Relaxed structures from a DFT study of a regular O atom near the interface of amorphous HfO2 on amorphous InGa3Zn2O8

They can include metastable forms and reference structures, such as a clean host or a free molecule. Learned potentials proposed many of the starting structures, and made any amorphous part.

A reaction's end (Ga30HHf40In10O160Zn20, charge +1), relaxed in r2SCAN:
261
Lattice="11 0 0 0 11 0 0 0 25.96" pbc="T T T"
Ga 0.857 4.828 0.208
O 0.617 1.315 0.397
Ga 1.811 9.335 0.56
O 4.515 5.717 0.722
O 4.283 10.972 0.659
O 0.554 8.011 0.796
O 3.456 8.44 0.911
Zn 4.758 1.874 0.991
O 10.26 5.812 0.958
In 9.722 2.423 1.102
O 7.675 9.949 1.322
Zn 7.265 0.841 1.715
O 1.828 5.491 1.689
O 7.178 5.852 1.706
Zn 7.076 7.954 1.793
In 9.77 9.811 1.836
O 1.021 10.34 1.939
Ga 1.395 1.278 2.142
O 6.212 2.604 2.137
Zn 5.714 4.56 2.092
Ga 4.497 9.759 2.097
O 3.15 2.011 2.181
Ga 0.501 6.761 2.272
O 9.041 7.78 2.323
O 0.583 3.023 2.39
O 9.321 0.848 2.477
Ga 8.891 5.585 2.53
In 3.462 6.753 2.463
O 8.877 3.703 2.556
Zn 2.633 3.825 2.709
O 5.228 8.063 2.86
O 5.762 0.044 2.991
O 1.702 7.843 3.158
O 4.241 4.894 3.377
O 3.333 10.153 3.475
Zn 7.542 2.84 3.633
O 10.582 5.785 3.565
Zn 4.049 0.995 3.708
Ga 1.495 9.647 3.736
Ga 0.172 4.063 3.895
O 10.299 9.635 3.995
O 1.167 0.744 4.065
O 8.161 6.046 4.277
In 10.079 0.793 4.509
In 9.061 7.937 4.487
Ga 6.744 10.637 4.473
O 1.904 4.262 4.573
Ga 5.447 7.867 4.714
O 7.1 8.872 4.689
O 8.013 0.971 4.936
O 3.47 6.893 4.877
O 10.239 2.961 5.036
O 6.595 3.549 5.099
Ga 3.473 5.044 5.171
O 3.683 1.961 5.268
Ga 7.212 5.18 5.546
O 1.621 9.316 5.6
O 5.888 6.421 5.723
O 5.872 0.23 5.984
In 1.904 1.231 6.017
Ga 2.759 8.019 6.128
Zn 5.061 2.887 6.174
O 4.577 8.682 6.347
O 9.737 7.893 6.454
O 10.814 0.324 6.556
Zn 0.007 9.317 6.677
Ga 7.453 1.102 6.767
Ga 10.45 3.394 6.805
O 4.079 4.518 6.85
Ga 4.743 10.369 7.119
O 1.062 2.646 7.313
O 10.537 5.14 7.304
O 7.939 5.188 7.269
O 3.037 0.014 7.398
Zn 5.665 7.228 7.417
O 6.314 2.318 7.576
O 9.093 2.311 7.57
Ga 9.125 6.609 7.618
O 2.045 7.426 7.717
O 8.316 10.754 7.788
Ga 9.932 0.629 8.211
O 7.409 7.642 8.241
Zn 0.941 5.876 8.271
O 5.778 10.398 8.626
In 7.699 3.602 8.665
O 0.394 9.827 8.661
Ga 4.223 4.662 8.78
O 4.56 6.645 8.892
Ga 7.452 9.418 8.857
Ga 2.201 10.332 8.898
Zn 1.787 2.652 9.012
Zn 5.473 1.525 9.18
O 3.783 2.867 9.16
O 10.211 6.907 9.207
Ga 2.862 7.387 9.452
O 6.03 4.614 9.612
O 2.378 5.466 9.606
O 3.469 9.174 9.575
O 1.963 0.775 9.972
O 9.919 1.02 10.046
Ga 10.726 8.691 10.008
O 7.188 2.046 10.082
O 8.956 9.337 10.133
In 6.34 6.645 10.191
O 8.883 4.163 10.438
O 6.437 8.835 10.493
O 1.345 7.845 10.606
Ga 9.569 5.879 10.669
Ga 4.874 9.891 10.668
O 4.86 0.714 10.801
O 1.147 3.145 10.753
Ga 8.314 0.934 11.015
Zn 0.502 0.448 11.138
In 3.325 2 11.207
O 8.164 6.859 11.197
Ga 1.859 4.805 11.403
Zn 7.205 3.481 11.52
O 3.554 4.028 11.708
O 10.99 5.33 11.685
Ga 7.966 8.806 11.687
O 5.081 6.699 11.867
O 0.097 9.622 11.867
In 10.271 3.148 11.969
O 7.717 10.685 12.223
O 4.513 9.377 12.386
O 8.336 2.119 12.505
Ga 4.744 5.08 12.528
Ga 1.15 8.068 12.492
O 10.963 1.307 12.808
O 2.119 6.34 12.836
O 2.796 0.947 12.925
O 6.275 4.171 12.978
Zn 5.691 8.073 13.189
O 1.286 3.737 13.324
O 10.599 7.425 13.4
O 7.592 8.257 13.381
Zn 10.365 10.431 13.462
Zn 3.463 10.24 13.626
O 9.72 4.195 13.798
Hf 0.271 5.543 13.851
Hf 7.421 0.822 14.072
Hf 1.536 1.95 14.082
O 2.111 8.633 14.072
O 4.32 5.252 14.388
Zn 8.928 7.484 14.521
O 5.728 2.046 14.688
Hf 3.182 6.93 14.715
O 8.929 10.702 14.741
Hf 5.782 4.035 15.023
O 4.917 7.956 14.976
O 0.538 10.836 15.059
O 6.129 10.637 15.27
O 8.459 2.156 15.355
O 1.659 5.666 15.376
O 3.012 2.437 15.48
O 3.321 10.578 15.529
O 7.372 5.078 15.643
O 10.074 5.976 15.598
O 0.357 2.248 15.739
Hf 9.186 4.102 15.735
Hf 9.939 0.859 16.121
Hf 4.592 1.018 16.095
O 7.928 7.926 16.129
Hf 1.572 9.479 16.134
Hf 6.151 8.9 16.411
O 2.683 7.676 16.608
O 10.987 8.127 16.692
O 5.407 3.946 17.013
Hf 1.825 3.022 17.114
O 10.89 4.148 17.062
Hf 0.684 6.236 17.081
O 10.098 10.38 17.502
O 5.93 1.222 17.608
O 5.441 7.191 17.554
O 8.297 4.001 17.743
Hf 9.122 8.486 17.719
Hf 6.735 5.667 17.785
O 9.495 1.809 17.93
O 3.466 1.891 17.875
H 7.943 3.101 17.853
O 4.934 9.715 17.941
O 7.478 9.682 17.927
O 2.147 10.121 17.877
O 2.163 4.831 18.012
Hf 3.642 8.109 18.449
O 1.013 1.877 18.554
O 8.269 6.737 18.583
Hf 5.22 2.851 18.811
O 10.771 5.733 18.92
Hf 10.202 3.594 18.969
O 1.619 7.526 18.982
Hf 6.362 10.928 19.221
Hf 10.01 0.369 19.285
Hf 2.644 0.517 19.315
O 6 4.806 19.398
O 10.089 8.423 19.535
O 3.801 6.482 19.687
O 6.899 2.138 19.759
Hf 1.776 5.635 19.934
O 4.604 0.938 19.978
O 3.217 9.437 20.095
O 0.753 10.784 20.145
O 8.3 10.818 20.149
O 8.874 4.467 20.212
O 4.143 3.441 20.439
O 0.747 3.889 20.375
Hf 9.448 6.46 20.431
O 9.879 2.043 20.495
Hf 0.933 8.769 20.53
O 6.106 9.727 20.934
O 2.346 1.583 21.141
Hf 4.719 5.322 21.19
Hf 7.623 3.238 21.294
O 0.386 6.78 21.265
O 8.031 7.653 21.28
Hf 0.551 2.254 21.592
O 2.642 5.584 21.758
Hf 8.072 9.594 21.81
O 6.63 4.877 21.947
Hf 4.339 9.034 21.873
O 10.252 9.476 21.911
Hf 4.194 2.006 22.017
O 5.281 7.166 22.019
O 2.255 8.426 22.15
O 9.122 5.666 22.426
O 6.221 2.118 22.481
O 4.204 10.952 22.518
O 4.24 3.965 22.905
Hf 7.232 6.643 22.934
O 8.695 2.798 22.953
Hf 1.613 6.743 23.093
O 0.466 3.462 23.158
O 0.42 0.908 23.253
O 7.216 8.661 23.492
O 8.652 10.732 23.487
Hf 10.636 10.128 23.746
Hf 9.629 4.384 23.901
O 0.281 8.178 23.948
O 3.154 1.704 24.017
O 4.273 8.908 24.013
Hf 7.095 2.169 24.404
O 3.095 6.348 24.405
O 0.304 5.773 24.524
O 5.795 5.94 24.452
Hf 3.908 10.846 24.561
O 6.058 0.282 24.671
Hf 1.258 2.168 24.693
O 8.498 6.485 24.7
Hf 4.135 4.462 24.801
O 1.914 10.269 24.957
O 8.009 3.893 25.077
Hf 7.482 9.939 25.159
O 5.409 2.971 25.392
Hf 10.175 7.339 25.41
Hf 4.634 7.437 25.356
O 10.658 3.48 25.539
O 2.322 3.805 25.489
O 9.588 9.39 25.516
Zn 7.186 5.46 25.812
O 8.195 1.246 25.879
O 6.298 8.354 25.957

A reaction's end (Ga30HHf40In10O160Zn20, charge +1), relaxed in r2SCAN:
261
Lattice="11 0 0 0 11 0 0 0 25.96" pbc="T T T"
Ga 0.836 4.825 0.23
O 0.618 1.311 0.37
Ga 1.816 9.319 0.553
O 4.513 5.708 0.699
O 4.279 10.967 0.663
O 0.579 7.978 0.792
O 3.467 8.428 0.9
Zn 4.766 1.863 1.011
O 10.247 5.801 0.973
In 9.721 2.417 1.097
O 7.661 9.95 1.33
Zn 7.263 0.839 1.725
O 1.826 5.486 1.7
O 7.172 5.84 1.706
Zn 7.076 7.948 1.797
In 9.764 9.817 1.837
O 1.02 10.332 1.924
Ga 1.392 1.27 2.124
Zn 5.747 4.537 2.143
Ga 4.499 9.748 2.096
O 3.147 2.003 2.18
O 6.223 2.585 2.154
Ga 0.503 6.757 2.287
O 9.046 7.78 2.305
O 0.582 3.018 2.374
O 9.324 0.847 2.479
Ga 8.889 5.571 2.526
In 3.463 6.75 2.456
O 8.879 3.691 2.56
Zn 2.634 3.816 2.707
O 5.229 8.052 2.857
O 5.752 0.032 2.994
O 1.703 7.841 3.161
O 4.241 4.892 3.366
O 3.328 10.139 3.466
O 10.579 5.778 3.572
Zn 4.038 0.978 3.71
Zn 7.576 2.798 3.656
Ga 1.49 9.645 3.732
Ga 0.172 4.051 3.888
O 10.304 9.625 3.984
O 1.168 0.733 4.054
O 8.152 6.048 4.261
In 10.083 0.778 4.513
In 9.068 7.928 4.479
Ga 6.741 10.625 4.47
O 1.905 4.256 4.562
Ga 5.449 7.858 4.713
O 7.106 8.86 4.675
O 8.008 0.966 4.927
O 3.469 6.889 4.871
O 10.24 2.946 5.026
O 6.577 3.555 5.067
Ga 3.469 5.042 5.166
O 3.675 1.94 5.269
Ga 7.21 5.174 5.529
O 1.631 9.319 5.598
O 5.886 6.411 5.718
O 5.874 0.206 5.985
In 1.906 1.19 6.024
Ga 2.766 8.017 6.128
Zn 5.055 2.88 6.155
O 4.584 8.67 6.345
O 9.745 7.878 6.444
O 10.817 0.295 6.546
Zn 0.027 9.287 6.695
Ga 7.448 1.08 6.77
Ga 10.459 3.376 6.797
O 4.071 4.506 6.839
Ga 4.754 10.35 7.132
O 7.948 5.174 7.243
O 1.06 2.612 7.311
O 10.547 5.126 7.28
Zn 5.669 7.209 7.417
O 3.049 10.993 7.414
O 9.09 2.29 7.542
O 6.304 2.311 7.552
Ga 9.13 6.594 7.608
O 2.051 7.426 7.716
O 8.317 10.725 7.773
Ga 9.929 0.613 8.189
O 7.413 7.62 8.237
Zn 0.942 5.87 8.257
In 7.703 3.59 8.632
O 5.788 10.383 8.636
O 0.419 9.798 8.662
Ga 4.21 4.648 8.768
O 4.554 6.63 8.885
Ga 7.463 9.394 8.864
Ga 2.218 10.319 8.922
Zn 1.774 2.627 9.022
Zn 5.45 1.533 9.167
O 3.77 2.861 9.168
O 10.214 6.885 9.194
Ga 2.864 7.376 9.46
O 6.027 4.599 9.583
O 2.369 5.453 9.589
O 3.482 9.161 9.609
O 1.968 0.767 9.984
O 9.926 0.978 10.012
O 7.203 2 10.016
Ga 10.743 8.669 10.011
O 8.97 9.29 10.129
In 6.327 6.626 10.196
O 8.878 4.15 10.402
O 6.446 8.815 10.499
O 1.353 7.826 10.615
O 1.075 3.138 10.733
Ga 9.558 5.861 10.653
Ga 4.897 9.895 10.684
O 4.853 0.724 10.794
Ga 8.33 0.911 10.982
Zn 0.496 0.435 11.135
In 3.314 1.989 11.243
O 8.151 6.832 11.203
Zn 7.158 3.435 11.435
Ga 1.802 4.784 11.369
O 3.487 4.028 11.709
O 10.983 5.364 11.682
Ga 7.982 8.758 11.695
O 5.029 6.747 11.845
O 0.109 9.599 11.878
In 10.218 3.159 11.996
O 7.749 10.64 12.181
O 4.594 9.463 12.436
O 8.288 2.105 12.457
Ga 4.665 5.124 12.492
Ga 1.158 8.055 12.515
O 10.862 1.26 12.772
O 6.207 4.188 12.821
O 2.697 0.939 12.93
O 2.127 6.342 12.854
Zn 5.697 8.079 13.202
O 1.206 3.702 13.313
O 10.607 7.43 13.446
O 7.612 8.226 13.414
Zn 10.341 10.385 13.466
Zn 3.477 10.279 13.658
O 9.643 4.266 13.764
Hf 0.258 5.531 13.858
Hf 7.368 0.753 13.995
Hf 1.388 1.897 14.093
O 2.134 8.656 14.088
O 5.637 1.942 14.35
O 4.356 5.25 14.375
Zn 8.905 7.37 14.546
Hf 3.202 6.927 14.723
O 8.9 10.621 14.729
Hf 5.82 3.935 14.849
O 4.927 7.98 14.982
O 0.547 10.928 15.103
O 8.292 2.093 15.31
O 6.12 10.652 15.28
O 1.676 5.671 15.372
O 2.76 2.325 15.54
O 7.349 4.984 15.52
O 10.984 2.388 15.576
O 10.089 5.91 15.632
O 3.353 10.624 15.576
Hf 9.286 3.923 15.766
Hf 4.646 1.161 16.012
Hf 9.823 0.834 16.093
Hf 1.636 9.537 16.145
O 7.881 7.713 16.255
Hf 6.135 8.934 16.458
O 5.139 3.264 16.597
O 2.706 7.685 16.625
O 0.005 8.136 16.679
O 0.013 4.137 17.118
Hf 0.707 6.236 17.067
Hf 1.789 3.005 17.189
Hf 7.185 5.94 17.417
O 5.476 7.179 17.499
O 10.18 10.425 17.515
O 5.886 1.06 17.613
O 8.516 4.38 17.62
Hf 9.226 8.564 17.748
O 7.551 9.755 17.825
O 9.431 1.867 17.872
O 2.17 10.094 17.927
O 3.421 1.913 17.991
O 2.232 4.829 18.034
O 5 9.607 18.066
O 0.944 1.731 18.508
Hf 3.717 8.024 18.459
Hf 5.266 2.762 18.668
O 5.935 4.823 18.66
O 8.342 6.934 18.691
H 5.148 5.397 18.827
Hf 10.008 3.671 18.899
O 10.773 5.8 18.914
O 1.706 7.505 19.033
Hf 10.101 0.469 19.248
Hf 6.428 10.905 19.242
Hf 2.671 0.499 19.339
O 10.184 8.507 19.536
O 6.929 2.136 19.727
O 3.913 6.342 19.698
Hf 1.757 5.608 19.919
O 4.641 0.936 20.006
O 3.248 9.402 20.128
O 8.383 10.805 20.12
O 8.766 4.561 20.199
O 0.792 10.841 20.238
O 0.684 3.905 20.296
O 4.46 3.529 20.434
O 9.816 2.119 20.48
Hf 9.482 6.505 20.454
Hf 0.999 8.798 20.545
O 6.158 9.759 20.98
O 2.385 1.749 21.083
Hf 7.623 3.22 21.283
O 0.4 6.823 21.283
O 8.072 7.696 21.302
Hf 4.605 5.34 21.436
Hf 0.538 2.306 21.549
O 6.611 4.919 21.832
O 2.564 5.55 21.784
Hf 8.14 9.636 21.826
Hf 4.368 9.074 21.887
Hf 4.236 2.015 21.975
O 10.29 9.483 21.954
O 5.281 7.206 22.058
O 2.279 8.436 22.199
O 9.128 5.676 22.428
O 6.237 2.141 22.497
O 4.194 10.99 22.518
Hf 7.258 6.664 22.919
O 8.687 2.82 22.964
O 4.194 3.949 22.96
O 0.453 3.488 23.132
Hf 1.58 6.771 23.122
O 0.443 0.93 23.218
O 7.268 8.668 23.507
O 8.681 10.762 23.514
Hf 10.673 10.152 23.773
Hf 9.616 4.401 23.915
O 3.148 1.714 24.04
O 0.268 8.183 23.98
O 4.297 8.942 24.023
Hf 7.105 2.172 24.418
O 5.801 5.931 24.422
O 3.108 6.35 24.381
O 0.295 5.781 24.55
Hf 3.904 10.874 24.573
O 6.061 0.287 24.673
Hf 1.251 2.183 24.667
O 8.503 6.46 24.698
Hf 4.12 4.455 24.884
O 1.906 10.255 24.947
O 8.005 3.889 25.103
Hf 7.491 9.948 25.166
Hf 4.647 7.446 25.329
O 5.41 2.967 25.414
Hf 10.158 7.345 25.437
O 10.651 3.479 25.531
O 2.306 3.811 25.514
O 9.597 9.401 25.544
Zn 7.165 5.463 25.809
O 8.2 1.238 25.888
O 6.319 8.335 25.952

A reaction's end (Ga30HHf40In10O160Zn20, charge +1), relaxed in r2SCAN:
261
Lattice="11 0 0 0 11 0 0 0 25.96" pbc="T T T"
O 6.285 8.398 0.006
Ga 0.879 4.844 0.189
O 0.657 1.336 0.394
Ga 1.815 9.369 0.559
O 4.527 5.738 0.728
O 4.289 10.985 0.666
O 10.287 5.836 0.938
O 0.49 8.104 0.854
O 3.445 8.455 0.909
Zn 4.789 1.88 1.005
In 9.77 2.434 1.113
O 7.719 9.961 1.303
Zn 7.309 0.846 1.715
O 1.84 5.515 1.671
O 7.185 5.855 1.708
Zn 7.084 7.971 1.785
In 9.807 9.795 1.825
O 1.067 10.376 1.955
O 6.242 2.611 2.142
Zn 5.726 4.564 2.087
Ga 4.506 9.768 2.099
Ga 1.426 1.29 2.151
O 3.177 2.025 2.193
Ga 0.516 6.777 2.27
O 9.022 7.771 2.342
O 0.609 3.033 2.392
O 9.354 0.848 2.476
Ga 8.899 5.612 2.533
In 3.476 6.76 2.465
O 8.912 3.724 2.555
Zn 2.64 3.839 2.707
O 5.234 8.07 2.858
O 5.783 0.047 2.98
O 1.723 7.851 3.157
O 4.25 4.897 3.376
O 3.36 10.154 3.497
Zn 7.573 2.857 3.627
O 10.597 5.799 3.557
Zn 4.067 0.999 3.717
Ga 1.517 9.654 3.744
Ga 0.17 4.07 3.894
O 10.316 9.626 3.986
O 1.181 0.75 4.083
O 8.182 6.037 4.296
In 10.089 0.781 4.511
In 9.06 7.941 4.496
Ga 6.748 10.634 4.47
O 1.905 4.272 4.57
Ga 5.443 7.87 4.716
O 7.098 8.869 4.695
O 8.021 0.957 4.941
O 3.471 6.892 4.881
O 10.237 2.958 5.027
O 6.61 3.541 5.097
Ga 3.476 5.043 5.17
O 3.687 1.961 5.276
Ga 7.211 5.177 5.546
O 1.621 9.31 5.606
O 5.886 6.418 5.717
O 5.867 0.215 5.982
In 1.91 1.232 6.031
Ga 2.755 8.01 6.136
Zn 5.067 2.89 6.165
O 4.572 8.672 6.357
O 9.722 7.894 6.467
O 10.809 0.316 6.566
Zn 0.008 9.308 6.685
Ga 7.445 1.088 6.768
Ga 10.44 3.384 6.798
O 4.083 4.516 6.85
Ga 4.738 10.361 7.122
O 1.058 2.654 7.309
O 10.517 5.133 7.29
O 7.914 5.184 7.28
O 3.032 0.005 7.412
Zn 5.644 7.206 7.417
O 6.299 2.305 7.571
O 9.083 2.297 7.563
Ga 9.108 6.6 7.621
O 2.032 7.415 7.721
O 8.298 10.734 7.792
Ga 9.912 0.611 8.213
Zn 0.92 5.865 8.262
O 7.382 7.628 8.256
O 5.758 10.385 8.64
In 7.687 3.584 8.653
O 0.383 9.806 8.667
Ga 4.199 4.643 8.781
O 4.537 6.621 8.894
Ga 7.437 9.405 8.875
Ga 2.188 10.319 8.908
Zn 1.742 2.644 9.027
Zn 5.439 1.516 9.175
O 3.75 2.855 9.165
O 10.185 6.884 9.212
Ga 2.838 7.37 9.463
O 6.011 4.59 9.633
O 2.344 5.45 9.605
O 3.448 9.158 9.598
O 1.929 0.763 9.975
O 9.888 0.988 10.044
Ga 10.708 8.671 10.011
O 7.171 2.007 10.052
O 8.939 9.3 10.145
In 6.318 6.637 10.188
O 8.849 4.148 10.434
O 6.424 8.828 10.515
O 1.317 7.824 10.614
Ga 9.535 5.862 10.673
Ga 4.86 9.886 10.678
O 4.831 0.714 10.807
O 1.074 3.128 10.756
Ga 8.289 0.917 11.022
Zn 0.464 0.437 11.144
In 3.28 1.981 11.216
O 8.13 6.837 11.218
Ga 1.789 4.784 11.393
Zn 7.138 3.462 11.456
O 3.485 4.012 11.707
O 10.948 5.332 11.704
Ga 7.957 8.771 11.715
O 5.033 6.723 11.85
O 0.074 9.597 11.883
In 10.194 3.153 12.02
O 7.733 10.65 12.235
O 4.522 9.408 12.411
O 8.239 2.116 12.502
Ga 4.639 5.115 12.495
Ga 1.107 8.035 12.507
O 10.867 1.277 12.801
O 2.098 6.324 12.835
O 2.706 0.927 12.917
O 6.196 4.187 12.896
Zn 5.674 8.076 13.192
O 1.225 3.701 13.331
O 10.569 7.4 13.449
O 7.582 8.224 13.426
Zn 10.32 10.397 13.467
Zn 3.41 10.237 13.623
O 9.646 4.217 13.821
Hf 0.232 5.507 13.882
Hf 7.379 0.773 14.08
Hf 1.433 1.902 14.094
O 2.074 8.632 14.075
O 4.305 5.245 14.373
Zn 8.898 7.396 14.573
O 5.656 2.028 14.691
Hf 3.16 6.937 14.704
O 8.894 10.635 14.753
Hf 5.815 4.018 14.873
O 4.912 7.934 14.977
O 0.545 10.896 15.074
O 8.376 2.092 15.342
O 6.094 10.618 15.266
O 1.667 5.659 15.372
O 2.871 2.315 15.526
O 3.303 10.53 15.539
O 0.141 2.349 15.667
O 7.34 4.949 15.655
O 10.093 5.892 15.658
Hf 9.251 3.965 15.85
Hf 9.883 0.836 16.108
Hf 4.567 0.969 16.121
O 7.921 7.745 16.242
Hf 1.553 9.485 16.158
Hf 6.167 8.858 16.415
O 2.678 7.672 16.603
O 10.979 8.104 16.685
O 5.065 4.025 16.918
O 0.016 4.131 17.148
H 4.276 4.569 17.109
Hf 0.713 6.223 17.088
Hf 1.782 2.964 17.159
O 10.182 10.382 17.498
O 5.963 1.278 17.578
O 5.471 7.209 17.558
O 8.495 4.311 17.727
Hf 6.981 5.74 17.758
Hf 9.169 8.512 17.753
O 7.532 9.741 17.829
O 9.496 1.849 17.882
O 3.495 1.887 17.915
O 4.966 9.754 17.893
O 2.186 10.059 17.907
O 2.285 4.8 17.992
Hf 3.686 8.11 18.43
O 1.021 1.696 18.504
O 8.272 6.886 18.74
Hf 5.29 2.825 18.837
Hf 10.061 3.659 18.948
O 10.785 5.779 18.934
O 1.673 7.516 18.99
Hf 10.12 0.433 19.243
Hf 6.448 10.952 19.191
Hf 2.711 0.483 19.328
O 6.075 4.767 19.254
O 10.163 8.454 19.544
O 3.851 6.464 19.66
O 6.947 2.1 19.797
Hf 1.812 5.62 19.918
O 4.674 0.947 19.971
O 3.296 9.438 20.093
O 8.396 10.803 20.089
O 0.81 10.797 20.201
O 0.781 3.873 20.29
O 8.872 4.544 20.3
O 9.89 2.084 20.468
O 4.243 3.448 20.455
Hf 9.5 6.512 20.491
Hf 0.988 8.779 20.528
O 6.165 9.759 20.888
O 2.406 1.618 21.111
Hf 4.756 5.347 21.17
Hf 7.634 3.245 21.309
O 0.438 6.791 21.284
O 8.084 7.698 21.331
Hf 0.594 2.274 21.541
O 2.684 5.59 21.739
Hf 8.122 9.644 21.798
O 6.66 4.92 21.921
Hf 4.405 9.059 21.871
O 10.296 9.463 21.932
Hf 4.234 2.025 22.036
O 5.309 7.189 22.005
O 2.317 8.439 22.142
O 6.252 2.151 22.514
O 9.153 5.735 22.512
O 4.272 10.975 22.525
O 8.738 2.793 22.936
O 4.269 3.987 22.91
Hf 7.244 6.694 22.958
O 0.515 3.472 23.118
Hf 1.657 6.768 23.087
O 0.456 0.932 23.229
O 7.157 8.737 23.454
O 8.688 10.757 23.478
Hf 10.684 10.148 23.744
Hf 9.696 4.355 23.859
O 3.193 1.717 24.014
O 0.367 8.207 23.977
O 4.28 8.925 24.017
Hf 7.123 2.212 24.43
O 3.117 6.355 24.409
O 0.322 5.787 24.506
O 5.805 5.97 24.455
Hf 3.946 10.859 24.568
O 6.094 0.318 24.705
Hf 1.294 2.168 24.68
Hf 4.161 4.483 24.803
O 8.446 6.692 24.756
O 8.035 3.979 25.01
O 1.934 10.31 24.957
Hf 7.51 9.944 25.137
O 5.441 3.002 25.415
Hf 10.204 7.357 25.393
Hf 4.638 7.458 25.367
O 10.688 3.487 25.523
O 2.344 3.818 25.475
O 9.617 9.426 25.489
Zn 7.225 5.519 25.806
O 8.239 1.319 25.893
